Relaxed crystal structures

Sr16CuCo7Mo8O48 (P-1), relaxed in r2SCAN+U:
{"group": "P-1", "cell": {"a": 11.134, "b": 11.154, "c": 11.196, "alpha": 60.22, "beta": 60.23, "gamma": 89.86}, "sites": [["Sr", "2i", 0.1207, 0.875, 0.2452], ["Sr", "2i", 0.1218, 0.3736, 0.2582], ["Sr", "2i", 0.1242, 0.3739, 0.7602], ["Sr", "2i", 0.1265, 0.8745, 0.7441], ["Sr", "2i", 0.3736, 0.6256, 0.7597], ["Sr", "2i", 0.3757, 0.1261, 0.7388], ["Sr", "2i", 0.3764, 0.1269, 0.2423], ["Sr", "2i", 0.3787, 0.628, 0.2548], ["Cu", "1a", 0, 0, 0], ["Co", "1b", 0, 0, 0.5], ["Co", "1c", 0, 0.5, 0], ["Co", "1d", 0.5, 0, 0], ["Co", "1e", 0.5, 0.5, 0], ["Co", "1f", 0.5, 0, 0.5], ["Co", "1g", 0, 0.5, 0.5], ["Co", "1h", 0.5, 0.5, 0.5], ["Mo", "2i", 0.2476, 0.7512, 0.0022], ["Mo", "2i", 0.2485, 0.2478, 0.0007], ["Mo", "2i", 0.2509, 0.7506, 0.4992], ["Mo", "2i", 0.253, 0.2545, 0.4935], ["O", "2i", 0.1028, 0.1292, 0.0214], ["O", "2i", 0.1047, 0.6389, 0.239], ["O", "2i", 0.1097, 0.1393, 0.5113], ["O", "2i", 0.1106, 0.6347, 0.7385], ["O", "2i", 0.125, 0.6537, 0.9815], ["O", "2i", 0.1262, 0.151, 0.2387], ["O", "2i", 0.1255, 0.6552, 0.48], ["O", "2i", 0.1363, 0.167, 0.7244], ["O", "2i", 0.1503, 0.8992, 0.9777], ["O", "2i", 0.1535, 0.3934, 0.9747], ["O", "2i", 0.1569, 0.8966, 0.4778], ["O", "2i", 0.1607, 0.4023, 0.4594], ["O", "2i", 0.3425, 0.6073, 0.0233], ["O", "2i", 0.3444, 0.104, 0.0269], ["O", "2i", 0.3448, 0.6045, 0.5197], ["O", "2i", 0.3461, 0.1067, 0.5207], ["O", "2i", 0.3667, 0.3423, 0.7626], ["O", "2i", 0.3706, 0.8476, 0.0218], ["O", "2i", 0.375, 0.8449, 0.521], ["O", "2i", 0.3774, 0.3497, 0.2523], ["O", "2i", 0.3866, 0.8689, 0.7629], ["O", "2i", 0.3911, 0.3644, 0.9806], ["O", "2i", 0.3924, 0.8669, 0.261], ["O", "2i", 0.4002, 0.3719, 0.4691]]}

Sr16Co7PdMo8O48 (P-1), relaxed in r2SCAN+U:
{"group": "P-1", "cell": {"a": 11.128, "b": 11.173, "c": 11.244, "alpha": 60.28, "beta": 60.39, "gamma": 89.87}, "sites": [["Sr", "2i", 0.1189, 0.8738, 0.2461], ["Sr", "2i", 0.1223, 0.3721, 0.2566], ["Sr", "2i", 0.1246, 0.3811, 0.7641], ["Sr", "2i", 0.1299, 0.8768, 0.737], ["Sr", "2i", 0.3735, 0.6287, 0.7607], ["Sr", "2i", 0.379, 0.1309, 0.7297], ["Sr", "2i", 0.3774, 0.1238, 0.241], ["Sr", "2i", 0.3795, 0.6285, 0.2566], ["Pd", "1a", 0, 0, 0], ["Co", "1b", 0, 0, 0.5], ["Co", "1c", 0, 0.5, 0], ["Co", "1d", 0.5, 0, 0], ["Co", "1e", 0.5, 0.5, 0], ["Co", "1f", 0.5, 0, 0.5], ["Co", "1g", 0, 0.5, 0.5], ["Co", "1h", 0.5, 0.5, 0.5], ["Mo", "2i", 0.2484, 0.7509, 0.0025], ["Mo", "2i", 0.2491, 0.2479, 0.0015], ["Mo", "2i", 0.2509, 0.7507, 0.4983], ["Mo", "2i", 0.2556, 0.2597, 0.4864], ["O", "2i", 0.0951, 0.1275, 0.0309], ["O", "2i", 0.1028, 0.6446, 0.2357], ["O", "2i", 0.1095, 0.1351, 0.5165], ["O", "2i", 0.1126, 0.6332, 0.7371], ["O", "2i", 0.1232, 0.6566, 0.9806], ["O", "2i", 0.1276, 0.1514, 0.2389], ["O", "2i", 0.1279, 0.6537, 0.4789], ["O", "2i", 0.1471, 0.1963, 0.7042], ["O", "2i", 0.1591, 0.9063, 0.9702], ["O", "2i", 0.1547, 0.3946, 0.9764], ["O", "2i", 0.1539, 0.8937, 0.4796], ["O", "2i", 0.1643, 0.4089, 0.4404], ["O", "2i", 0.338, 0.605, 0.0248], ["O", "2i", 0.3426, 0.1025, 0.0283], ["O", "2i", 0.3487, 0.6081, 0.5164], ["O", "2i", 0.3475, 0.11, 0.5215], ["O", "2i", 0.3599, 0.3368, 0.7665], ["O", "2i", 0.3736, 0.8447, 0.0218], ["O", "2i", 0.3731, 0.847, 0.5208], ["O", "2i", 0.3795, 0.3481, 0.2467], ["O", "2i", 0.3872, 0.8679, 0.7633], ["O", "2i", 0.3924, 0.3634, 0.9786], ["O", "2i", 0.3919, 0.8684, 0.2613], ["O", "2i", 0.4082, 0.3833, 0.4524]]}

Sr16Co7PtMo8O48 (P-1), relaxed in r2SCAN+U:
{"group": "P-1", "cell": {"a": 11.113, "b": 11.165, "c": 11.253, "alpha": 60.36, "beta": 60.57, "gamma": 89.88}, "sites": [["Sr", "2i", 0.118, 0.8729, 0.248], ["Sr", "2i", 0.1213, 0.3712, 0.2566], ["Sr", "2i", 0.1231, 0.3823, 0.7663], ["Sr", "2i", 0.1306, 0.877, 0.7357], ["Sr", "2i", 0.3716, 0.6283, 0.7619], ["Sr", "2i", 0.3786, 0.1316, 0.7287], ["Sr", "2i", 0.3766, 0.1218, 0.2429], ["Sr", "2i", 0.38, 0.6281, 0.2558], ["Pt", "1a", 0, 0, 0], ["Co", "1b", 0, 0, 0.5], ["Co", "1c", 0, 0.5, 0], ["Co", "1d", 0.5, 0, 0], ["Co", "1e", 0.5, 0.5, 0], ["Co", "1f", 0.5, 0, 0.5], ["Co", "1g", 0, 0.5, 0.5], ["Co", "1h", 0.5, 0.5, 0.5], ["Mo", "2i", 0.2488, 0.7511, 0.0024], ["Mo", "2i", 0.249, 0.2473, 0.0022], ["Mo", "2i", 0.2515, 0.7503, 0.4978], ["Mo", "2i", 0.2578, 0.2618, 0.483], ["O", "2i", 0.094, 0.1265, 0.0312], ["O", "2i", 0.1033, 0.6469, 0.2347], ["O", "2i", 0.1098, 0.1348, 0.5174], ["O", "2i", 0.1144, 0.6337, 0.7365], ["O", "2i", 0.1224, 0.6569, 0.9809], ["O", "2i", 0.1273, 0.1505, 0.2392], ["O", "2i", 0.1273, 0.6524, 0.4803], ["O", "2i", 0.157, 0.2063, 0.6957], ["O", "2i", 0.1582, 0.907, 0.9706], ["O", "2i", 0.1539, 0.3937, 0.9785], ["O", "2i", 0.1533, 0.8928, 0.48], ["O", "2i", 0.165, 0.4099, 0.4369], ["O", "2i", 0.336, 0.6041, 0.0264], ["O", "2i", 0.3414, 0.1008, 0.0299], ["O", "2i", 0.3491, 0.6079, 0.516], ["O", "2i", 0.3483, 0.1104, 0.52], ["O", "2i", 0.3577, 0.3351, 0.7687], ["O", "2i", 0.3751, 0.8454, 0.0201], ["O", "2i", 0.3738, 0.8477, 0.5195], ["O", "2i", 0.3807, 0.3488, 0.2443], ["O", "2i", 0.3859, 0.8677, 0.764], ["O", "2i", 0.3925, 0.362, 0.9788], ["O", "2i", 0.391, 0.8674, 0.262], ["O", "2i", 0.4138, 0.3878, 0.444]]}

Sr16Co7PtMo8O48 (P-1), relaxed in r2SCAN+U:
{"group": "P-1", "cell": {"a": 9.722, "b": 9.836, "c": 11.171, "alpha": 107.77, "beta": 89.84, "gamma": 99.86}, "sites": [["Pt", "1a", 0, 0, 0], ["Co", "1b", 0, 0, 0.5], ["Co", "2i", 0.7508, 0.4981, 0.1216], ["Co", "2i", 0.4994, -0.0014, 0.2507], ["Co", "2i", 0.2496, 0.4984, 0.3755], ["Mo", "2i", 0.3746, 0.2509, 0.0603], ["Mo", "2i", 0.1292, 0.7429, 0.1892], ["Mo", "2i", 0.8735, 0.2504, 0.3137], ["Mo", "2i", 0.6257, 0.748, 0.4373], ["Sr", "2i", 0.1898, 0.125, 0.2826], ["Sr", "2i", 0.9368, 0.6276, 0.4051], ["Sr", "2i", 0.6845, 0.1246, 0.5331], ["Sr", "2i", 0.4385, 0.6277, 0.6565], ["Sr", "2i", 0.1846, 0.1271, 0.7769], ["Sr", "2i", 0.9376, 0.6251, 0.9009], ["Sr", "2i", 0.6777, 0.1235, 0.036], ["Sr", "2i", 0.4365, 0.6252, 0.1595], ["O", "2i", 0.1804, 0.144, 0.0345], ["O", "2i", 0.9299, 0.0999, 0.1687], ["O", "2i", 0.1059, 0.8183, 0.0634], ["O", "2i", 0.94, 0.6399, 0.1662], ["O", "2i", 0.6793, 0.6036, 0.2962], ["O", "2i", 0.8302, 0.3551, 0.203], ["O", "2i", 0.685, 0.1457, 0.2861], ["O", "2i", 0.4284, 0.1097, 0.4199], ["O", "2i", 0.5862, 0.8601, 0.3331], ["O", "2i", 0.4381, 0.644, 0.4132], ["O", "2i", 0.1768, 0.6046, 0.5498], ["O", "2i", 0.3313, 0.3611, 0.4547], ["O", "2i", 0.1847, 0.1483, 0.5357], ["O", "2i", 0.9317, 0.1061, 0.6758], ["O", "2i", 0.0883, 0.8621, 0.5809], ["O", "2i", 0.9369, 0.6517, 0.6641], ["O", "2i", 0.6792, 0.6108, 0.7971], ["O", "2i", 0.8316, 0.3653, 0.6974], ["O", "2i", 0.6829, 0.1494, 0.7744], ["O", "2i", 0.4288, 0.1065, 0.9189], ["O", "2i", 0.5856, 0.8656, 0.8356], ["O", "2i", 0.44, 0.647, 0.9127], ["O", "2i", 0.1946, 0.5875, 0.0578], ["O", "2i", 0.3318, 0.3537, 0.9507]]}

Sr16Co7PtMo8O48 (P-1), relaxed in r2SCAN+U:
{"group": "P-1", "cell": {"a": 11.321, "b": 11.27, "c": 9.687, "alpha": 105.76, "beta": 89.34, "gamma": 58.96}, "sites": [["Pt", "1a", 0, 0, 0], ["Co", "1d", 0.5, 0, 0], ["Co", "1c", 0, 0.5, 0], ["Co", "1e", 0.5, 0.5, 0], ["Co", "2i", 0.2491, 0.502, 0.5026], ["Co", "2i", 0.25, 0.0001, 0.498], ["Mo", "2i", 0.6265, 0.2526, 0.2518], ["Mo", "2i", 0.1261, 0.7496, 0.2474], ["Mo", "2i", 0.1305, 0.2575, 0.2533], ["Mo", "2i", 0.6242, 0.7484, 0.2466], ["Sr", "2i", 0.9359, 0.1332, 0.3884], ["Sr", "2i", 0.4338, 0.1348, 0.3906], ["Sr", "2i", 0.1782, 0.634, 0.8807], ["Sr", "2i", 0.6782, 0.6356, 0.881], ["Sr", "2i", 0.939, 0.6209, 0.37], ["Sr", "2i", 0.4395, 0.6197, 0.3657], ["Sr", "2i", 0.198, 0.1106, 0.8502], ["Sr", "2i", 0.6909, 0.1069, 0.8611], ["O", "2i", 0.827, 0.1275, 0.1582], ["O", "2i", 0.0956, 0.8719, 0.1233], ["O", "2i", 0.1131, 0.1416, 0.0954], ["O", "2i", 0.3314, 0.1394, 0.1679], ["O", "2i", 0.5913, 0.863, 0.1214], ["O", "2i", 0.5888, 0.1297, 0.1068], ["O", "2i", 0.0636, 0.6314, 0.656], ["O", "2i", 0.3444, 0.3676, 0.6297], ["O", "2i", 0.322, 0.6333, 0.6047], ["O", "2i", 0.5626, 0.6258, 0.6548], ["O", "2i", 0.8442, 0.3629, 0.6295], ["O", "2i", 0.8221, 0.6251, 0.5984], ["O", "2i", 0.8068, 0.606, 0.1332], ["O", "2i", 0.0884, 0.3949, 0.1495], ["O", "2i", 0.0437, 0.662, 0.1215], ["O", "2i", 0.3075, 0.6058, 0.1335], ["O", "2i", 0.593, 0.3746, 0.1354], ["O", "2i", 0.5434, 0.6538, 0.1261], ["O", "2i", 0.0574, 0.1039, 0.6349], ["O", "2i", 0.338, 0.8684, 0.6277], ["O", "2i", 0.2993, 0.1506, 0.63], ["O", "2i", 0.5578, 0.1054, 0.6357], ["O", "2i", 0.8377, 0.8677, 0.6299], ["O", "2i", 0.7977, 0.1491, 0.6317]]}

Sr16Co7AuMo8O48 (P-1), relaxed in r2SCAN+U:
{"group": "P-1", "cell": {"a": 11.159, "b": 11.216, "c": 11.264, "alpha": 60.13, "beta": 60.37, "gamma": 89.86}, "sites": [["Sr", "2i", 0.1205, 0.8726, 0.2454], ["Sr", "2i", 0.1225, 0.3724, 0.2559], ["Sr", "2i", 0.1237, 0.3822, 0.7665], ["Sr", "2i", 0.1325, 0.8767, 0.7334], ["Sr", "2i", 0.3749, 0.6293, 0.7596], ["Sr", "2i", 0.3835, 0.1347, 0.7258], ["Sr", "2i", 0.3756, 0.1232, 0.2419], ["Sr", "2i", 0.3787, 0.6272, 0.2579], ["Au", "1a", 0, 0, 0], ["Co", "1b", 0, 0, 0.5], ["Co", "1c", 0, 0.5, 0], ["Co", "1d", 0.5, 0, 0], ["Co", "1e", 0.5, 0.5, 0], ["Co", "1f", 0.5, 0, 0.5], ["Co", "1g", 0, 0.5, 0.5], ["Co", "1h", 0.5, 0.5, 0.5], ["Mo", "2i", 0.2511, 0.75, 0.0016], ["Mo", "2i", 0.2507, 0.2498, 0.0017], ["Mo", "2i", 0.2503, 0.7504, 0.4982], ["Mo", "2i", 0.2552, 0.2597, 0.4868], ["O", "2i", 0.0909, 0.1353, 0.0373], ["O", "2i", 0.1041, 0.6451, 0.2347], ["O", "2i", 0.1092, 0.1318, 0.5214], ["O", "2i", 0.1128, 0.6324, 0.7373], ["O", "2i", 0.1232, 0.659, 0.9807], ["O", "2i", 0.1335, 0.154, 0.2398], ["O", "2i", 0.1285, 0.652, 0.4795], ["O", "2i", 0.1477, 0.1992, 0.7042], ["O", "2i", 0.1723, 0.9108, 0.9662], ["O", "2i", 0.1571, 0.3982, 0.9773], ["O", "2i", 0.1517, 0.8914, 0.4814], ["O", "2i", 0.1633, 0.4076, 0.4406], ["O", "2i", 0.339, 0.6035, 0.0247], ["O", "2i", 0.3412, 0.1031, 0.0266], ["O", "2i", 0.3504, 0.6101, 0.5153], ["O", "2i", 0.3474, 0.1107, 0.5245], ["O", "2i", 0.3589, 0.3382, 0.767], ["O", "2i", 0.3784, 0.8415, 0.0211], ["O", "2i", 0.3721, 0.8484, 0.5194], ["O", "2i", 0.3774, 0.3458, 0.2492], ["O", "2i", 0.3896, 0.8651, 0.762], ["O", "2i", 0.3952, 0.3657, 0.9765], ["O", "2i", 0.3896, 0.869, 0.2611], ["O", "2i", 0.4081, 0.3847, 0.451]]}

Sr16Co7PdMo8O48 (P-1), relaxed in HSE06:
{"group": "P-1", "cell": {"a": 11.098, "b": 11.139, "c": 11.23, "alpha": 60.35, "beta": 60.41, "gamma": 89.93}, "sites": [["Sr", "2i", 0.118, 0.8741, 0.2466], ["Sr", "2i", 0.1216, 0.3727, 0.2574], ["Sr", "2i", 0.1237, 0.3805, 0.7658], ["Sr", "2i", 0.1289, 0.8748, 0.7385], ["Sr", "2i", 0.3717, 0.6284, 0.7616], ["Sr", "2i", 0.3782, 0.1298, 0.7306], ["Sr", "2i", 0.3757, 0.124, 0.2427], ["Sr", "2i", 0.3796, 0.628, 0.2556], ["Pd", "1a", 0, 0, 0], ["Co", "1b", 0, 0, 0.5], ["Co", "1c", 0, 0.5, 0], ["Co", "1d", 0.5, 0, 0], ["Co", "1e", 0.5, 0.5, 0], ["Co", "1f", 0.5, 0, 0.5], ["Co", "1g", 0, 0.5, 0.5], ["Co", "1h", 0.5, 0.5, 0.5], ["Mo", "2i", 0.2487, 0.7516, 0.0023], ["Mo", "2i", 0.2491, 0.2471, 0.0021], ["Mo", "2i", 0.2514, 0.7506, 0.4977], ["Mo", "2i", 0.2568, 0.2606, 0.4851], ["O", "2i", 0.0955, 0.1257, 0.0324], ["O", "2i", 0.1041, 0.6458, 0.2342], ["O", "2i", 0.1121, 0.1368, 0.5138], ["O", "2i", 0.1143, 0.6336, 0.7363], ["O", "2i", 0.1242, 0.6565, 0.981], ["O", "2i", 0.1288, 0.1509, 0.2382], ["O", "2i", 0.1276, 0.6531, 0.4807], ["O", "2i", 0.1511, 0.199, 0.6997], ["O", "2i", 0.158, 0.9048, 0.9715], ["O", "2i", 0.1534, 0.3918, 0.9786], ["O", "2i", 0.1542, 0.8924, 0.4802], ["O", "2i", 0.1647, 0.4081, 0.4403], ["O", "2i", 0.338, 0.6069, 0.0252], ["O", "2i", 0.3423, 0.103, 0.0283], ["O", "2i", 0.3486, 0.6088, 0.5157], ["O", "2i", 0.3475, 0.1111, 0.5207], ["O", "2i", 0.3576, 0.3352, 0.7691], ["O", "2i", 0.3732, 0.846, 0.0204], ["O", "2i", 0.373, 0.8469, 0.5199], ["O", "2i", 0.3802, 0.3491, 0.2463], ["O", "2i", 0.3861, 0.8675, 0.7645], ["O", "2i", 0.3915, 0.3625, 0.9785], ["O", "2i", 0.3904, 0.8672, 0.263], ["O", "2i", 0.4098, 0.3848, 0.449]]}

Sr16Co7PdMo8O48 (P1), relaxed in r2SCAN+U:
{"group": "P1", "cell": {"a": 11.185, "b": 11.202, "c": 11.183, "alpha": 60.1, "beta": 60.2, "gamma": 90.09}, "sites": [["Sr", "1a", 0.1207, 0.875, 0.2452], ["Sr", "1a", 0.8695, 0.1276, 0.7541], ["Sr", "1a", 0.1164, 0.3628, 0.2521], ["Sr", "1a", 0.874, 0.6181, 0.7394], ["Sr", "1a", 0.1213, 0.369, 0.7699], ["Sr", "1a", 0.8662, 0.614, 0.2511], ["Sr", "1a", 0.1191, 0.8665, 0.7451], ["Sr", "1a", 0.8778, 0.1258, 0.2596], ["Sr", "1a", 0.3618, 0.6046, 0.7674], ["Sr", "1a", 0.6154, 0.3608, 0.2532], ["Sr", "1a", 0.3689, 0.1248, 0.7514], ["Sr", "1a", 0.6106, 0.8694, 0.266], ["Sr", "1a", 0.3623, 0.1211, 0.2291], ["Sr", "1a", 0.6146, 0.8756, 0.7593], ["Sr", "1a", 0.3582, 0.6182, 0.2665], ["Sr", "1a", 0.6016, 0.361, 0.7515], ["Pd", "1a", 0.2411, 0.2439, 0.0037], ["Co", "1a", -0.0085, -0.009, 0.5065], ["Co", "1a", -0.0117, 0.492, 0.0064], ["Co", "1a", 0.4933, -0.0061, 0.0028], ["Co", "1a", 0.4875, 0.491, 0.0062], ["Co", "1a", 0.4911, -0.007, 0.504], ["Co", "1a", -0.0091, 0.4939, 0.5043], ["Co", "1a", 0.4916, 0.4957, 0.5012], ["Mo", "1a", -0.0084, -0.0065, 0.0042], ["Mo", "1a", 0.2433, 0.7409, 0.0043], ["Mo", "1a", 0.7384, 0.2466, 1.0039], ["Mo", "1a", 0.736, 0.7392, 1.005], ["Mo", "1a", 0.2423, 0.7442, 0.5042], ["Mo", "1a", 0.7418, 0.2438, 0.5042], ["Mo", "1a", 0.2446, 0.2443, 0.4974], ["Mo", "1a", 0.7367, 0.7413, 0.512], ["O", "1a", 0.0825, 0.1222, 0.0284], ["O", "1a", 0.892, 0.8658, 0.9793], ["O", "1a", 0.1016, 0.631, 0.243], ["O", "1a", 0.8862, 0.3618, 0.7656], ["O", "1a", 0.0979, 0.1168, 0.5366], ["O", "1a", 0.8848, 0.8603, 0.4809], ["O", "1a", 0.1004, 0.6231, 0.7443], ["O", "1a", 0.878, 0.3625, 0.2654], ["O", "1a", 0.1156, 0.6493, 0.9864], ["O", "1a", 0.8582, 0.3356, 0.0324], ["O", "1a", 0.1197, 0.1396, 0.2552], ["O", "1a", 0.86, 0.8367, 0.767], ["O", "1a", 0.1195, 0.6484, 0.4815], ["O", "1a", 0.8622, 0.3448, 0.5221], ["O", "1a", 0.1126, 0.1444, 0.7547], ["O", "1a", 0.8704, 0.8419, 0.2532], ["O", "1a", 0.1487, 0.8925, 0.98], ["O", "1a", 0.834, 0.0957, 0.0275], ["O", "1a", 0.1396, 0.3935, 0.9866], ["O", "1a", 0.8357, 0.6, 0.0309], ["O", "1a", 0.144, 0.8843, 0.4883], ["O", "1a", 0.8413, 0.1024, 0.5242], ["O", "1a", 0.1422, 0.3818, 0.4775], ["O", "1a", 0.8327, 0.5987, 0.5335], ["O", "1a", 0.3327, 0.5948, 0.032], ["O", "1a", 0.6495, 0.3934, 0.9784], ["O", "1a", 0.3424, 0.0944, 0.0188], ["O", "1a", 0.6501, 0.8891, 0.9761], ["O", "1a", 0.34, 0.6038, 0.5175], ["O", "1a", 0.641, 0.3837, 0.4844], ["O", "1a", 0.3362, 0.1001, 0.5401], ["O", "1a", 0.653, 0.8923, 0.467], ["O", "1a", 0.3621, 0.3489, 0.7525], ["O", "1a", 0.6256, 0.651, 0.2407], ["O", "1a", 0.3691, 0.8388, 0.0209], ["O", "1a", 0.6221, 0.1503, 0.9781], ["O", "1a", 0.3636, 0.837, 0.5287], ["O", "1a", 0.6208, 0.1422, 0.485], ["O", "1a", 0.3621, 0.3335, 0.266], ["O", "1a", 0.6182, 0.6531, 0.7431], ["O", "1a", 0.3829, 0.8562, 0.7658], ["O", "1a", 0.5932, 0.1269, 0.2427], ["O", "1a", 0.395, 0.3658, 0.9755], ["O", "1a", 0.5925, 0.6242, 0.0304], ["O", "1a", 0.3826, 0.8647, 0.2635], ["O", "1a", 0.6037, 0.1233, 0.7425], ["O", "1a", 0.38, 0.3647, 0.4812], ["O", "1a", 0.6037, 0.6313, 0.5167]]}
